Relaxed structures from a DFT study of the 180° domain wall on (10-10) in wurtzite Al0.630Sc0.370N

They can include metastable forms and reference structures, such as a clean host or a free molecule. Learned potentials proposed many of the starting structures, and made any amorphous part.

The alloy with the wall at one place (Al68N108Sc40), relaxed in r2SCAN+rVV10:
216
Lattice="9.9494 0 0.0114 0 9.8555 -0.0076 0.0288 1.6245 25.6213" pbc="T T T"
N 7.748 8.797 0.843
N 2.787 2.263 0.884
N 7.708 5.707 0.884
Al 4.582 5.78 0.919
Sc 4.903 2.355 1.017
Al 9.575 2.394 1.014
N 2.585 5.726 0.95
Sc 9.832 5.681 0.961
Al 4.68 8.964 0.96
Al 9.647 8.959 0.974
N 7.563 2.528 1.112
N 2.761 9.077 1.084
N 5.212 7.333 1.725
Al 7.14 7.281 1.762
Sc 7.297 0.622 1.926
N 0.15 0.755 1.881
Al 2.138 0.783 1.852
N 0.242 3.879 1.937
Sc 2.323 3.967 1.937
Al 7.118 4.219 1.888
N 5.254 0.576 1.958
N 5.158 4.281 1.955
N 0.176 7.473 1.982
Sc 2.241 7.397 2.06
N 2.725 0.791 3.659
Al 4.649 0.753 3.723
Al 9.623 4.088 3.732
N 7.745 4.263 3.676
N 7.554 7.318 3.722
Al 9.665 0.712 3.818
Al 4.704 4.103 3.836
Sc 4.91 7.266 3.802
Al 9.538 7.353 3.774
N 7.809 0.593 3.886
N 2.826 4.167 3.941
N 2.868 7.234 4.015
N 5.156 2.4 4.53
N 0.298 5.712 4.516
Sc 7.293 2.436 4.626
N 0.06 2.44 4.718
N 0.163 8.933 4.712
Al 7.153 8.939 4.724
N 5.238 9.101 4.694
Sc 2.197 2.434 4.793
Al 2.207 5.694 4.787
Al 7.19 5.702 4.756
Sc 2.262 8.977 4.832
N 5.304 5.524 4.934
N 7.788 5.812 6.543
N 7.652 8.799 6.544
Sc 4.746 2.441 6.627
Al 9.631 2.404 6.642
N 7.724 2.456 6.619
Sc 9.842 5.687 6.585
Al 9.59 8.929 6.553
Al 4.604 5.632 6.711
N 2.617 5.652 6.708
Sc 4.816 8.928 6.708
N 2.643 2.358 6.838
N 2.744 9.009 6.867
N 0.104 0.72 7.433
N 0.35 7.473 7.48
Al 2.075 0.736 7.648
Sc 7.381 0.718 7.642
N 5.341 0.791 7.616
Sc 7.234 4.134 7.637
Al 7.152 7.272 7.551
Al 2.216 7.35 7.627
N 0.234 3.906 7.707
Al 2.161 3.996 7.697
N 5.136 4.151 7.721
N 5.227 7.125 7.684
N 7.712 7.4 9.355
N 2.481 0.745 9.539
Sc 4.677 0.758 9.505
N 2.704 4.043 9.522
Al 4.618 4.092 9.534
Al 4.622 7.213 9.497
N 2.654 7.26 9.504
Sc 9.78 7.31 9.486
Sc 9.798 0.75 9.591
N 7.808 3.963 9.597
Al 9.679 3.996 9.587
N 7.677 0.735 9.733
N 5.246 8.791 10.317
Al 7.168 2.424 10.448
Al 2.149 2.458 10.442
N 5.284 2.537 10.355
Al 7.145 8.89 10.387
N 0.275 2.494 10.547
N 0.258 5.561 10.518
Al 2.181 5.623 10.479
N 5.092 5.667 10.519
Sc 7.2 5.705 10.504
Al 2.184 8.888 10.465
N 0.314 8.918 10.634
N 2.722 2.487 12.218
N 7.658 8.726 12.223
N 7.665 2.541 12.271
Al 9.577 2.457 12.316
N 2.712 5.636 12.336
N 2.721 8.791 12.259
Sc 4.797 8.833 12.35
Sc 4.797 2.438 12.356
Al 9.664 5.636 12.373
Al 4.621 5.653 12.403
Al 9.577 8.847 12.369
N 7.794 5.663 12.496
N 0.265 4.007 13.131
Al 2.174 4 13.175
Al 7.18 4.075 13.232
N 0.205 7.278 13.233
Al 2.129 7.252 13.156
Sc 2.177 10.596 13.168
N 5.265 4.153 13.327
N 5.278 7.132 13.349
Al 7.197 7.24 13.289
Sc 7.413 10.554 13.258
N 9.888 10.585 13.303
N 5.2 10.561 13.386
N 2.253 7.286 15.021
N 2.365 3.83 15.075
N 7.366 3.917 15.085
Sc 0.222 3.896 15.174
Al 5.389 3.96 15.184
Al 0.337 7.316 15.151
Al 5.398 7.321 15.217
N 7.314 7.449 15.172
Al 5.383 10.518 15.249
N 2.195 10.711 15.196
N 7.273 10.445 15.283
Al 0.282 10.566 15.26
Sc 2.848 5.589 15.992
N 5.013 5.623 16.019
Al 2.877 2.336 16.126
Sc 7.727 5.659 16.096
N 9.83 5.732 16.059
N 4.851 8.921 16.133
Al 7.878 8.942 16.149
N 9.808 8.916 16.143
Sc 2.767 8.963 16.068
N 4.865 2.311 16.155
N 9.752 2.189 16.317
Sc 7.696 2.28 16.281
N 2.307 2.285 18.011
N 2.412 5.489 18.026
Al 0.361 8.991 18.029
Al 5.381 8.991 17.978
N 2.23 9.052 18.036
N 7.285 9.07 17.956
Al 0.397 2.219 18.099
Al 5.309 2.237 18.083
Sc 0.286 5.538 18.064
Sc 5.287 5.533 18.065
N 7.44 5.431 18.179
N 7.181 2.278 18.28
N 4.687 3.768 18.903
Al 2.824 3.879 18.932
N 4.908 7.406 18.871
Sc 2.763 7.309 18.976
Sc 7.792 7.337 18.98
N 9.927 7.382 18.983
Al 2.862 10.544 18.954
N 4.771 10.504 19.001
Al 7.823 10.546 19.04
N 9.726 10.521 19.029
N 9.773 3.743 19.096
Al 7.878 3.807 19.098
N 2.242 10.383 20.734
N 2.315 4.027 20.761
Al 0.357 10.511 20.845
Sc 5.279 3.8 20.867
N 7.36 3.761 20.913
Al 0.391 3.881 20.889
Sc 5.253 7.355 20.908
Al 5.359 10.514 20.89
N 7.273 10.503 20.877
Sc 0.346 7.301 21.019
N 2.479 7.255 21.045
N 7.385 7.394 20.976
Al 7.912 2.2 21.808
Sc 2.696 2.259 21.811
Al 2.856 5.539 21.779
N 4.775 5.564 21.754
Sc 7.797 5.564 21.837
Al 2.895 8.959 21.797
N 4.764 2.121 21.906
N 9.874 2.269 21.858
N 9.874 5.425 21.894
Al 7.813 8.983 21.877
N 9.679 9.085 21.896
N 4.783 9.058 21.954
N 2.187 9.013 23.5
N 7.326 2.123 23.616
N 2.396 5.414 23.643
Al 0.342 8.996 23.637
Al 5.409 2.164 23.678
Al 0.43 5.474 23.706
Sc 5.194 5.681 23.742
N 7.307 8.899 23.728
Al 0.328 2.367 23.765
N 2.192 2.463 23.781
N 7.257 5.765 23.798
Al 5.372 8.98 23.787
N 9.914 7.25 24.446
Sc 2.615 7.301 24.518
N 4.955 3.787 24.563
Al 2.95 3.892 24.631
Al 7.891 7.313 24.599
Al 7.887 10.47 24.594
Sc 7.618 3.952 24.65
N 9.75 3.967 24.715
N 4.719 7.454 24.673
N 4.867 10.549 24.692
Sc 2.726 10.592 24.668
N 9.862 10.559 24.671

The alloy with the wall at one place (Al68N108Sc40), relaxed in r2SCAN+rVV10:
216
Lattice="9.9494 0 -0.0145 0 9.8555 -0.0048 -0.038 1.6319 25.6077" pbc="T T T"
N 2.711 2.413 0.804
N 7.772 8.854 0.828
Al 4.621 2.377 0.938
Al 9.602 2.439 0.949
N 7.67 2.514 0.918
N 2.489 8.767 0.895
Sc 9.878 8.854 0.898
N 7.757 5.542 0.963
Al 9.665 5.599 1.017
Al 4.611 5.68 1.022
Al 4.505 8.873 0.979
N 2.725 5.781 1.068
Sc 2.236 0.74 1.841
N 4.993 0.69 1.762
Sc 7.167 0.691 1.768
N 0.125 0.841 1.825
N 0.151 4.002 1.913
Sc 2.217 4.038 1.912
N 5.154 4.021 1.89
Al 7.106 4.041 1.864
N 5.084 7.296 1.921
Sc 7.207 7.252 1.933
Al 2.127 7.237 2.017
N 0.218 7.101 2.072
Al 9.566 4.09 3.745
N 7.671 4.177 3.688
Sc 4.731 0.639 3.815
Sc 9.659 0.631 3.821
Al 4.663 4.085 3.79
Al 4.603 7.201 3.797
N 7.531 0.546 3.858
N 2.576 0.574 3.872
N 2.787 4.134 3.864
N 7.756 7.212 3.947
Al 9.629 7.166 3.893
N 2.694 7.258 3.858
Sc 7.228 2.439 4.737
N 0.058 2.49 4.682
N 5.083 2.49 4.7
N 5.221 5.642 4.743
N 5.263 8.703 4.662
Sc 2.181 2.398 4.767
N 0.24 5.589 4.806
Al 2.151 5.636 4.763
Al 7.123 5.652 4.766
Al 2.115 8.838 4.782
Al 7.14 8.76 4.768
N 0.225 8.713 4.861
N 2.784 5.492 6.537
Al 4.673 5.585 6.619
N 7.672 5.597 6.609
Al 9.572 5.659 6.627
N 7.614 8.697 6.611
Al 9.542 8.746 6.644
Sc 4.767 8.851 6.636
N 2.675 9.001 6.567
Sc 4.604 2.437 6.713
Sc 9.789 2.44 6.745
N 7.701 2.537 6.723
N 2.378 2.322 6.845
Al 2.023 0.581 7.587
N 5.281 0.742 7.551
Sc 7.335 0.705 7.566
Al 2.118 4.077 7.589
Al 7.143 4.074 7.619
Al 7.108 7.133 7.581
N 0.128 7.223 7.617
Sc 2.211 7.242 7.551
N 0.054 10.333 7.617
N 5.273 4.125 7.663
N 0.247 4.249 7.699
N 5.179 7.092 7.653
N 2.84 4.05 9.294
N 7.689 7.086 9.393
Al 9.571 7.175 9.449
N 2.616 10.366 9.377
Sc 4.74 0.678 9.5
Al 9.582 0.681 9.459
N 7.657 4.037 9.467
Al 4.697 4.063 9.466
Al 9.554 4.102 9.451
Al 4.668 7.244 9.482
N 2.772 7.399 9.508
N 7.68 0.836 9.593
N 0.095 2.388 10.132
Sc 2.174 2.349 10.21
Al 7.177 2.453 10.39
Al 7.074 5.59 10.355
Sc 2.288 5.662 10.427
N 5.099 5.652 10.409
N 5.273 8.771 10.363
N 0.06 8.874 10.433
Al 2.078 8.878 10.369
N 5.233 2.506 10.456
N 0.141 5.64 10.464
Sc 7.359 8.871 10.471
N 2.013 2.41 12.218
Sc 9.892 2.402 12.234
N 7.158 5.513 12.239
N 7.401 2.418 12.345
Al 5.353 2.454 12.344
Al 5.242 5.597 12.31
N 2.275 8.837 12.267
Al 0.264 5.727 12.386
Al 0.285 8.872 12.385
Sc 5.059 8.972 12.397
N 2.156 5.759 12.458
N 7.139 9.072 12.519
N 4.737 4.01 13.142
N 4.688 0.994 13.316
Sc 2.645 3.993 13.294
Al 7.768 4.076 13.284
N 9.678 4.193 13.333
N 4.715 7.127 13.304
Sc 7.621 7.237 13.284
Al 2.778 7.275 13.266
N 9.693 7.317 13.271
N 9.691 10.433 13.323
Al 7.743 10.628 13.322
Sc 2.594 10.665 13.274
N 2.117 7.361 15.011
N 7.281 4.067 15.132
Al 0.255 7.336 15.133
Al 5.226 7.258 15.139
Al 5.236 10.674 15.128
N 7.131 10.796 15.099
Al 0.239 4.008 15.172
Sc 5.188 3.997 15.157
Al 0.236 10.623 15.177
N 2.15 3.866 15.311
N 7.139 7.141 15.267
N 2.098 10.761 15.275
N 4.76 8.972 15.843
N 9.583 2.386 15.939
N 4.583 5.747 16.03
Al 7.707 2.457 16.051
Al 7.806 5.611 16.117
Sc 2.535 5.684 16.148
N 9.79 5.686 16.104
Sc 2.62 8.995 16.099
Sc 7.649 8.983 16.058
N 9.83 8.975 16.148
N 4.647 2.251 16.257
Al 2.751 2.356 16.251
N 7.188 2.492 17.917
N 7.194 5.553 17.892
Sc 0.171 2.361 17.975
Sc 5.116 5.591 17.999
Al 0.293 5.685 18.023
Sc 5.021 9.012 17.964
N 7.071 8.953 17.986
N 2.246 2.367 18.1
Al 5.24 2.372 18.059
Al 0.352 8.945 18.067
N 2.227 5.636 18.246
N 2.321 8.964 18.217
N 9.755 7.313 18.815
Al 7.703 4.059 18.882
N 9.593 4.145 18.854
Sc 7.67 7.266 18.946
N 4.656 3.858 19.049
N 4.651 7.296 18.987
Sc 7.622 10.595 19.012
Al 2.767 3.951 19.052
Al 2.741 7.285 19.09
N 9.718 10.458 19.059
Al 2.767 10.658 19.081
N 4.705 10.738 19.103
N 7.178 4.121 20.732
Al 5.234 3.962 20.844
N 2.274 3.936 20.887
Sc 0.188 3.982 20.869
Sc 0.192 7.304 20.901
Sc 5.158 7.313 20.937
Al 0.29 10.585 20.924
N 2.207 10.641 20.9
Al 5.201 10.621 20.927
N 2.325 7.289 20.957
N 7.322 7.299 21.042
N 7.076 10.471 20.978
N 4.625 5.489 21.725
Al 2.811 2.363 21.844
Al 2.755 5.561 21.775
Al 7.728 5.611 21.825
Al 2.728 9.017 21.78
N 4.582 9.095 21.779
N 9.638 2.26 21.856
N 4.786 2.376 21.906
Sc 7.559 2.375 21.901
Al 7.761 8.974 21.865
N 9.664 9.05 21.855
N 9.62 5.625 21.969
N 2.226 5.473 23.605
N 7.199 5.451 23.62
N 2.198 9.079 23.587
Al 0.28 2.364 23.68
N 2.178 2.355 23.665
Al 0.31 5.553 23.743
Sc 5.125 5.555 23.72
Al 0.299 9.001 23.651
N 7.238 9.055 23.667
Al 5.231 2.334 23.838
Sc 5.146 9.021 23.758
N 7.118 2.344 23.944
N 9.718 10.591 24.452
Al 2.743 3.922 24.551
Al 7.733 3.979 24.641
N 9.677 3.97 24.623
Sc 7.718 7.243 24.551
Sc 2.497 7.307 24.64
Al 2.652 10.608 24.577
Al 7.808 10.581 24.582
N 4.648 3.859 24.686
N -0.007 7.292 24.672
N 4.541 10.696 24.735
N 4.715 7.287 24.762

The alloy with the wall at one place (Al68N108Sc40), relaxed in r2SCAN+rVV10:
216
Lattice="9.9494 0 0 0 9.8555 0 -0.0754 1.6196 25.6084" pbc="T T T"
N 2.708 2.416 0.801
N 7.769 8.856 0.825
Al 4.617 2.379 0.937
N 7.665 2.516 0.916
N 2.486 8.769 0.894
Sc 9.875 8.856 0.911
Al 9.598 2.441 0.962
N 7.752 5.544 0.961
Al 9.661 5.602 1.03
Al 4.605 5.682 1.022
Al 4.5 8.874 0.98
N 2.72 5.784 1.067
Sc 2.232 0.743 1.838
N 4.986 0.691 1.761
Sc 7.159 0.692 1.763
N 0.122 0.843 1.82
N 0.143 4.005 1.911
Sc 2.207 4.04 1.905
N 5.148 4.023 1.887
Al 7.1 4.043 1.861
N 5.076 7.297 1.923
Sc 7.199 7.254 1.929
Al 2.121 7.24 2.017
N 0.212 7.106 2.07
N 7.658 4.177 3.687
Sc 4.719 0.639 3.814
Sc 9.654 0.634 3.828
Al 4.648 4.087 3.785
Al 9.555 4.093 3.757
Al 4.592 7.203 3.8
N 7.524 0.548 3.851
N 2.565 0.576 3.87
N 2.771 4.138 3.856
N 7.744 7.213 3.944
Al 9.617 7.172 3.904
N 2.683 7.26 3.862
Sc 7.2 2.436 4.727
N 0.055 2.491 4.671
N 5.064 2.493 4.692
N 5.201 5.639 4.744
N 5.254 8.705 4.658
Sc 2.184 2.404 4.765
N 0.221 5.596 4.798
Al 2.13 5.636 4.758
Al 7.1 5.654 4.757
Al 2.106 8.843 4.782
Al 7.128 8.765 4.761
N 0.217 8.718 4.862
N 2.756 5.475 6.536
Al 4.643 5.574 6.626
N 7.64 5.603 6.604
Al 9.534 5.669 6.632
N 7.606 8.698 6.603
Sc 4.762 8.861 6.639
N 2.672 9.013 6.569
Sc 4.618 2.439 6.724
Sc 9.737 2.426 6.735
N 7.66 2.529 6.717
Al 9.535 8.741 6.663
N 2.413 2.331 6.845
N 5.289 0.738 7.535
Al 2.057 4.069 7.543
Al 7.1 7.139 7.547
Sc 2.217 7.24 7.535
N 0.033 0.482 7.627
Al 2.036 0.602 7.551
Sc 7.387 0.693 7.588
Al 7.144 4.075 7.608
N 0.154 4.217 7.617
N 5.121 7.093 7.63
N 0.088 7.215 7.612
N 5.229 4.132 7.686
N 2.149 4.098 9.383
N 7.233 7.126 9.449
N 2.258 10.401 9.432
Al 0.282 0.613 9.524
Sc 5.141 0.739 9.543
N 7.292 4.016 9.521
Al 0.244 4.094 9.484
Al 5.309 7.162 9.515
Al 0.238 7.284 9.537
N 2.132 7.374 9.548
N 7.224 0.818 9.631
Al 5.349 4.071 9.578
N 9.726 2.357 10.192
Sc 2.654 2.397 10.331
Al 7.801 2.415 10.371
Al 7.792 5.593 10.418
N 4.704 8.735 10.366
Al 2.775 8.858 10.403
N 4.764 2.538 10.508
N 4.813 5.636 10.465
Sc 2.732 5.69 10.468
N 9.71 5.662 10.495
Sc 7.676 8.9 10.494
N 9.764 8.909 10.513
N 7.207 5.523 12.225
Sc 0.028 2.392 12.303
N 2.052 2.413 12.257
N 7.414 2.415 12.312
Al 5.376 2.459 12.305
Al 5.311 5.594 12.288
N 2.341 8.846 12.28
Al 0.27 5.734 12.377
N 2.136 5.769 12.425
Al 0.361 8.877 12.357
Sc 5.07 8.965 12.41
N 7.129 9.071 12.477
N 4.792 4.018 13.152
N 4.726 0.995 13.314
Sc 2.684 4.022 13.3
Al 7.787 4.067 13.281
N 4.747 7.112 13.31
Al 2.801 7.264 13.272
Sc 7.648 7.252 13.285
N 9.72 7.332 13.282
N 9.717 10.419 13.347
Al 7.759 10.622 13.305
Sc 2.641 10.665 13.311
N 9.698 4.196 13.353
N 2.141 7.348 15.013
N 7.31 4.062 15.132
Al 0.277 7.333 15.129
Al 5.25 7.252 15.143
Al 5.267 10.672 15.131
N 7.163 10.786 15.091
Al 0.261 4.008 15.175
Sc 5.22 3.994 15.162
Al 0.256 10.613 15.184
N 2.175 3.864 15.308
N 7.165 7.141 15.266
N 2.118 10.752 15.296
N 4.781 8.968 15.844
N 9.608 2.382 15.955
Al 7.732 2.45 16.049
N 4.604 5.744 16.036
Al 7.83 5.607 16.116
N 9.812 5.684 16.121
Sc 2.641 8.983 16.106
Sc 7.676 8.979 16.066
Sc 2.557 5.678 16.158
N 9.853 8.966 16.169
N 4.671 2.244 16.259
Al 2.775 2.353 16.256
N 7.207 2.488 17.914
N 7.213 5.551 17.89
Sc 0.19 2.359 17.976
Sc 5.136 5.589 18.004
Al 0.309 5.684 18.026
Sc 5.039 9.011 17.966
N 7.088 8.952 17.989
N 2.264 2.367 18.102
Al 5.258 2.369 18.061
Al 0.371 8.941 18.071
N 2.339 8.961 18.221
N 2.242 5.635 18.252
N 9.77 7.311 18.833
Al 7.719 4.056 18.881
N 9.608 4.142 18.869
Sc 7.685 7.263 18.948
N 4.672 3.855 19.05
N 4.667 7.295 18.989
Sc 7.639 10.593 19.014
Al 2.783 3.95 19.056
Al 2.758 7.283 19.094
N 9.735 10.456 19.074
Al 2.783 10.657 19.082
N 4.72 10.736 19.104
N 7.189 4.12 20.73
Al 5.245 3.962 20.845
N 2.284 3.935 20.888
Sc 0.198 3.982 20.87
Sc 0.204 7.304 20.904
Sc 5.168 7.313 20.94
Al 0.3 10.585 20.924
N 2.217 10.641 20.9
Al 5.212 10.621 20.929
N 2.336 7.289 20.959
N 7.331 7.299 21.043
N 7.086 10.471 20.978
N 4.634 5.488 21.726
Al 2.819 2.362 21.844
Al 2.763 5.56 21.776
Al 7.736 5.61 21.824
Al 2.737 9.017 21.781
N 4.591 9.096 21.781
N 9.645 2.26 21.869
N 4.794 2.376 21.906
Sc 7.567 2.376 21.901
Al 7.769 8.975 21.865
N 9.671 9.05 21.869
N 9.627 5.625 21.983
N 2.229 5.474 23.604
N 7.202 5.452 23.618
N 2.201 9.081 23.586
Al 0.283 2.365 23.679
N 2.182 2.355 23.664
Al 0.313 5.553 23.743
Sc 5.128 5.556 23.721
Al 0.302 9.002 23.65
N 7.242 9.055 23.666
Al 5.234 2.334 23.839
Sc 5.149 9.023 23.76
N 7.121 2.345 23.943
Al 2.745 3.923 24.548
Sc 7.72 7.244 24.548
N 9.719 10.593 24.465
Al 7.733 3.98 24.639
N 9.677 3.971 24.636
Sc 2.497 7.309 24.639
Al 2.654 10.609 24.577
Al 7.809 10.582 24.58
N 4.649 3.86 24.685
N -0.006 7.293 24.671
N 4.542 10.697 24.736
N 4.714 7.288 24.763

The alloy with the wall at one place (Al68N108Sc40), relaxed in r2SCAN+rVV10:
216
Lattice="9.9494 0 0 0 9.8555 0 -0.0754 1.6196 25.6084" pbc="T T T"
N 2.716 2.413 0.806
N 7.777 8.851 0.831
Al 4.626 2.377 0.942
N 7.674 2.514 0.921
N 2.494 8.767 0.898
Sc 9.883 8.852 0.916
Al 9.606 2.439 0.967
N 7.761 5.542 0.966
Al 9.67 5.599 1.036
Al 4.615 5.68 1.026
Al 4.508 8.872 0.984
N 2.73 5.782 1.072
Sc 2.239 0.74 1.843
N 4.997 0.689 1.765
Sc 7.17 0.69 1.768
N 0.128 0.839 1.826
N 0.154 4.002 1.915
Sc 2.219 4.038 1.913
N 5.158 4.02 1.894
Al 7.109 4.042 1.866
N 5.087 7.296 1.926
Sc 7.211 7.251 1.938
Al 2.13 7.238 2.021
N 0.221 7.101 2.079
N 7.671 4.178 3.69
Sc 4.73 0.637 3.817
Sc 9.659 0.631 3.834
Al 4.661 4.086 3.791
Al 9.567 4.091 3.761
Al 4.603 7.201 3.799
N 7.53 0.545 3.859
N 2.577 0.572 3.872
N 2.785 4.136 3.864
Al 9.628 7.167 3.916
N 2.693 7.259 3.863
N 7.757 7.212 3.953
Sc 7.219 2.44 4.731
N 0.064 2.49 4.675
N 5.074 2.49 4.703
N 5.22 5.643 4.745
N 5.264 8.702 4.664
Sc 2.188 2.398 4.768
N 0.238 5.587 4.814
Al 2.147 5.636 4.765
Al 7.124 5.652 4.771
Al 2.112 8.84 4.786
Al 7.14 8.761 4.774
N 0.222 8.717 4.869
N 2.777 5.493 6.536
Al 4.667 5.585 6.617
N 7.671 5.596 6.615
N 7.611 8.697 6.619
Sc 4.762 8.848 6.635
N 2.669 9.007 6.571
Sc 4.603 2.437 6.719
Sc 9.78 2.441 6.743
N 7.693 2.54 6.713
Al 9.568 5.654 6.653
Al 9.537 8.752 6.668
N 2.378 2.325 6.848
N 0.04 0.495 7.637
Al 2.01 0.586 7.593
N 5.276 0.735 7.55
Sc 7.335 0.714 7.567
Al 2.111 4.08 7.59
Al 7.14 4.071 7.626
Al 7.106 7.128 7.586
N 0.125 7.224 7.62
Sc 2.208 7.244 7.551
N 5.269 4.133 7.66
N 0.236 4.232 7.713
N 5.173 7.089 7.659
N 2.833 4.082 9.292
N 7.689 7.079 9.395
N 2.589 10.365 9.385
Sc 4.709 0.653 9.486
Al 9.577 0.704 9.503
N 7.642 4.015 9.471
Al 4.696 4.088 9.458
Al 9.543 4.071 9.481
Al 4.663 7.223 9.486
Al 9.566 7.188 9.461
N 2.759 7.392 9.505
N 7.666 0.855 9.591
N 0.131 2.391 10.243
Sc 2.206 2.364 10.219
Al 7.097 2.449 10.423
N 5.17 2.496 10.412
Al 7.092 5.578 10.389
Sc 2.236 5.671 10.434
N 5.265 8.755 10.378
N 0.047 8.883 10.443
Al 2.049 8.876 10.402
Sc 7.312 8.874 10.433
N 0.146 5.635 10.454
N 5.159 5.651 10.453
N 2.718 2.414 12.183
Al 4.629 2.444 12.221
N 7.691 5.46 12.182
N 2.6 8.811 12.21
N 7.538 2.42 12.297
Sc 9.645 2.401 12.323
Al 9.573 5.601 12.282
Al 4.669 5.697 12.314
N 2.787 5.834 12.398
Sc 4.723 8.832 12.355
Al 9.563 8.987 12.365
N 7.637 9.117 12.473
N 5.071 4.032 13.112
Al 7.022 0.87 13.226
Al 7.047 4.012 13.178
N -0.038 7.285 13.202
Al 1.994 7.32 13.159
N 5.022 0.893 13.254
Sc 2.357 4.07 13.304
N 0.246 4.157 13.309
N 5.306 7.13 13.307
Sc 7.403 7.207 13.283
N 0.209 10.492 13.292
Sc 2.345 10.581 13.254
N 2.048 7.354 15.005
N 7.226 4.074 15.1
N 7.117 10.808 15.098
Al 0.307 4.008 15.19
Sc 5.095 4.005 15.191
Al 0.177 7.324 15.172
Al 5.335 7.275 15.17
Al 0.295 10.64 15.177
Al 5.221 10.655 15.178
N 7.29 7.178 15.33
N 2.178 10.755 15.319
N 2.267 3.883 15.374
N 9.605 2.4 15.931
N 4.777 8.952 15.861
Al 7.713 2.475 16.006
N 4.616 5.802 16.04
Al 7.819 5.576 16.115
N 9.796 5.649 16.124
Sc 2.642 8.962 16.092
Sc 7.695 9.041 16.071
Sc 2.569 5.731 16.156
N 9.847 9.006 16.163
N 4.667 2.236 16.283
Al 2.786 2.345 16.297
N 7.223 2.488 17.905
N 7.208 5.541 17.895
Sc 0.173 2.36 17.974
Sc 5.136 5.595 18.013
Al 0.312 5.676 18.028
Sc 5.038 9.013 17.98
N 7.085 8.966 17.998
N 2.247 2.365 18.124
Al 5.276 2.368 18.073
Al 0.375 8.951 18.07
N 2.341 8.96 18.217
N 2.245 5.64 18.252
N 9.773 7.313 18.816
Al 7.72 4.053 18.886
N 9.611 4.141 18.876
Sc 7.688 7.266 18.93
N 4.672 3.855 19.05
N 4.668 7.296 19
Sc 7.64 10.598 19.024
Al 2.781 3.951 19.058
Al 2.757 7.285 19.101
N 9.737 10.459 19.08
Al 2.781 10.657 19.089
N 4.721 10.74 19.114
N 7.19 4.116 20.734
Al 5.246 3.961 20.849
N 2.29 3.936 20.893
Sc 0.205 3.979 20.876
Sc 0.197 7.303 20.898
Sc 5.183 7.312 20.946
Al 0.305 10.584 20.931
N 2.221 10.638 20.907
Al 5.214 10.62 20.938
N 2.33 7.289 20.963
N 7.346 7.298 21.035
N 7.088 10.471 20.988
N 4.638 5.49 21.728
Al 2.823 2.361 21.85
Al 2.766 5.563 21.779
Al 7.742 5.608 21.824
Al 2.739 9.013 21.786
N 4.594 9.092 21.786
N 9.65 2.259 21.876
N 4.797 2.376 21.913
Sc 7.572 2.376 21.909
Al 7.776 8.973 21.868
N 9.677 9.047 21.872
N 9.633 5.624 21.985
N 2.235 5.473 23.608
N 7.208 5.45 23.619
N 2.207 9.078 23.592
Al 0.289 2.363 23.686
N 2.187 2.354 23.669
Al 0.319 5.552 23.746
Sc 5.133 5.554 23.724
Al 0.308 8.998 23.654
N 7.248 9.051 23.669
Al 5.239 2.333 23.845
Sc 5.155 9.02 23.765
N 7.126 2.342 23.95
N 9.725 10.589 24.47
Al 2.751 3.921 24.554
Al 7.74 3.979 24.644
N 9.684 3.97 24.64
Sc 7.726 7.241 24.553
Sc 2.504 7.306 24.644
Al 2.66 10.607 24.581
Al 7.815 10.578 24.585
N 4.655 3.859 24.69
N 0.001 7.291 24.676
N 4.548 10.695 24.74
N 4.722 7.284 24.767
